Relaxed structures from a DFT study of the 180° domain wall on (11-20) in wurtzite Ga0.875Sc0.125N

They can include metastable forms and reference structures, such as a clean host or a free molecule. Learned potentials proposed many of the starting structures, and made any amorphous part.

The alloy with the wall at one place (105 Ga, 120 N and 15 Sc atoms), relaxed in r2SCAN+rVV10:
240
Lattice="10.3899 0 0 0 11.1527 0 -0.0096 2.8281 24.2563" pbc="T T T"
N 2.842 3.092 0.817
Sc 4.946 3.087 0.828
Ga 10.018 3.113 0.842
N 0.234 4.917 0.838
Ga 10.044 8.637 0.807
N 2.928 8.669 0.847
N 0.302 10.423 0.758
Ga 2.277 10.463 0.839
N 7.993 3.043 0.863
Ga 2.228 4.917 0.901
Ga 7.463 4.902 0.894
N 5.493 5.046 0.894
Ga 4.889 8.681 0.874
N 5.457 10.508 0.87
Ga 7.436 10.505 0.908
N 8.065 8.706 0.972
N 0.32 7.657 2.324
N 2.841 0.312 2.422
Sc 10.083 0.319 2.42
Ga 2.244 2.179 2.415
N 0.303 2.285 2.44
Ga 10.034 5.846 2.426
Ga 2.254 7.707 2.376
N 5.468 7.728 2.446
N 8.014 0.295 2.483
N 5.479 2.074 2.538
Ga 7.417 2.127 2.489
N 2.873 5.856 2.476
Ga 4.826 5.895 2.456
N 8.083 5.873 2.461
Ga 7.411 7.718 2.483
Ga 4.814 11.422 2.462
N 2.868 3.054 4.044
N 5.479 4.905 4.004
Ga 7.431 4.929 4.049
Ga 4.822 8.65 4.02
N 2.857 8.693 3.958
Ga 4.824 3.07 4.051
N 8.08 3.089 4.052
Ga 10.035 3.118 4.067
Ga 2.23 4.897 4.062
N 0.272 4.965 4.071
Sc 10.051 8.624 4.058
N 7.976 8.655 4.089
Ga 2.265 10.544 4.061
N 5.429 10.498 4.075
Ga 7.389 10.51 4.077
N 0.331 10.561 4.147
N 5.472 2.161 5.625
Ga 7.428 2.157 5.638
Ga 4.848 5.776 5.614
N 5.42 7.639 5.581
Ga 4.832 11.489 5.649
N 8.075 11.463 5.649
N 0.279 2.173 5.667
Ga 2.233 2.15 5.661
N 2.904 5.713 5.677
Ga 10.009 5.837 5.699
N 8.054 5.856 5.655
Sc 2.3 7.69 5.696
Ga 7.397 7.697 5.659
N 2.876 11.453 5.681
Ga 10.034 11.476 5.696
N 0.236 7.663 5.779
Ga 4.834 3.05 7.22
N 8.081 3.068 7.226
N 5.508 4.869 7.187
Ga 7.446 4.909 7.246
N 2.867 3.05 7.286
Ga 10.024 3.068 7.274
N 0.252 4.912 7.297
Ga 2.212 4.889 7.291
Sc 4.913 8.723 7.284
N 8.01 8.68 7.259
Ga 9.997 8.665 7.309
N 0.25 10.528 7.298
Ga 2.215 10.551 7.3
Ga 7.454 10.571 7.265
N 5.52 10.67 7.251
N 2.847 8.724 7.388
N 5.503 2.139 8.785
Ga 7.445 2.158 8.818
N 8.043 5.885 8.849
N 0.259 2.141 8.876
Ga 2.208 2.149 8.889
N 2.779 5.874 8.887
Sc 4.868 5.874 8.89
Ga 10.015 5.875 8.884
N 0.231 7.736 8.913
Ga 2.191 7.744 8.926
Ga 7.461 7.747 8.888
Ga 10.023 11.446 8.904
N 2.875 11.47 8.896
Ga 4.841 11.477 8.867
N 8.073 11.453 8.89
N 5.532 7.796 8.983
N 8.088 3.156 10.357
N 2.738 3.09 10.511
Sc 4.826 3.056 10.499
Ga 10.038 3.107 10.456
N 0.233 4.965 10.506
Ga 2.183 4.959 10.504
Ga 7.458 4.983 10.489
N 2.858 8.661 10.522
Ga 4.818 8.695 10.522
N 8.08 8.653 10.469
Ga 10.025 8.665 10.512
N 0.289 10.51 10.485
Ga 2.24 10.516 10.476
N 5.456 10.531 10.476
Ga 7.419 10.485 10.463
N 5.521 4.982 10.613
N 5.511 2.032 12.114
N 0.179 2.146 12.115
Ga 2.168 2.143 12.124
Sc 7.556 2.133 12.079
N 2.861 5.892 12.099
Ga 4.823 5.949 12.136
N 8.074 5.898 12.111
Ga 10.019 5.889 12.118
N 0.277 7.728 12.109
Ga 2.227 7.737 12.125
Ga 7.416 7.744 12.061
N 5.466 7.781 12.108
N 8.113 11.323 12.061
Ga 4.815 11.41 12.103
Ga 10.037 11.401 12.094
N 2.852 11.454 12.077
N 8.051 8.692 13.596
Ga 2.233 10.494 13.642
N 2.821 3.091 13.684
Sc 4.933 3.101 13.75
Ga 10.022 3.131 13.725
N 0.259 4.942 13.689
Ga 2.247 4.916 13.669
Ga 7.436 4.966 13.7
N 5.459 5.072 13.702
N 2.878 8.675 13.695
Ga 4.859 8.701 13.69
Ga 10.024 8.675 13.672
N 0.255 10.486 13.68
N 5.469 10.511 13.685
Ga 7.45 10.492 13.653
N 8.013 3.148 13.803
N 2.281 11.532 15.272
Ga 2.918 2.158 15.402
N 10.093 2.154 15.417
N 7.501 5.785 15.448
Ga 0.342 5.897 15.403
N 2.334 5.853 15.378
Ga 5.53 5.906 15.43
Ga 2.949 7.667 15.374
N 4.975 7.737 15.383
Sc 8.038 7.732 15.408
N 10.135 7.717 15.373
Ga 5.545 11.443 15.403
Ga 0.316 11.492 15.36
N 7.542 11.451 15.385
N 4.904 2.088 15.542
Ga 8.118 2.145 15.466
N 2.275 8.526 16.944
Sc 2.846 10.507 16.946
N 4.901 10.463 16.916
Ga 0.355 3.1 16.981
N 2.298 3.105 16.978
Ga 5.547 3.119 17.031
N 7.501 3.083 17.043
Ga 2.943 4.942 16.978
N 4.893 4.943 16.974
Ga 8.158 4.916 17.009
N 10.111 4.945 16.988
Ga 0.345 8.625 16.964
Ga 5.545 8.661 16.988
Ga 8.194 10.548 16.994
N 10.177 10.518 16.977
N 7.492 8.747 17.124
N 4.874 7.673 18.512
Ga 2.935 2.232 18.615
Ga 8.171 2.184 18.633
N 10.122 2.192 18.596
N 4.872 2.312 18.644
N 2.306 5.841 18.604
Ga 0.354 5.87 18.6
Ga 5.545 5.86 18.569
N 7.51 5.888 18.595
Ga 2.93 7.687 18.552
Ga 8.164 7.742 18.637
N 10.115 7.723 18.588
Ga 0.355 11.494 18.611
Sc 5.531 11.511 18.585
N 7.616 11.484 18.583
N 2.311 11.553 18.664
N 2.315 8.721 20.094
Ga 0.358 3.112 20.197
N 2.305 3.107 20.221
N 7.506 3.132 20.207
Ga 5.546 3.154 20.234
Ga 2.953 4.933 20.208
N 4.913 4.995 20.197
Ga 8.147 4.962 20.192
N 10.097 4.955 20.199
Sc 5.533 8.637 20.229
Ga 0.354 8.683 20.168
Ga 8.194 10.543 20.18
N 10.146 10.542 20.203
Ga 2.911 10.576 20.221
N 7.62 8.67 20.256
N 4.846 10.567 20.275
N 7.476 11.549 21.675
Ga 0.337 5.838 21.828
N 2.267 5.762 21.82
Ga 5.573 5.862 21.813
N 7.53 5.866 21.806
Ga 8.214 7.699 21.838
N 10.193 7.728 21.818
Ga 0.356 11.48 21.817
N 2.311 11.481 21.847
Ga 5.538 11.517 21.792
Ga 2.947 13.329 21.816
N 4.894 13.333 21.807
N 10.104 13.327 21.785
Ga 8.15 13.351 21.792
Sc 2.842 7.736 21.86
N 4.905 7.673 21.939
N 4.922 4.87 23.311
Ga 0.349 3.109 23.361
N 2.329 3.096 23.402
Ga 5.531 3.081 23.385
N 7.513 3.079 23.409
Ga 2.946 4.898 23.393
Ga 8.106 4.907 23.398
N 10.08 4.928 23.418
N 7.548 8.56 23.41
Ga 0.314 8.742 23.421
Ga 5.554 8.701 23.423
Sc 7.983 10.548 23.41
N 10.078 10.539 23.356
Ga 2.967 10.557 23.417
N 5.018 10.563 23.41
N 2.294 8.787 23.528
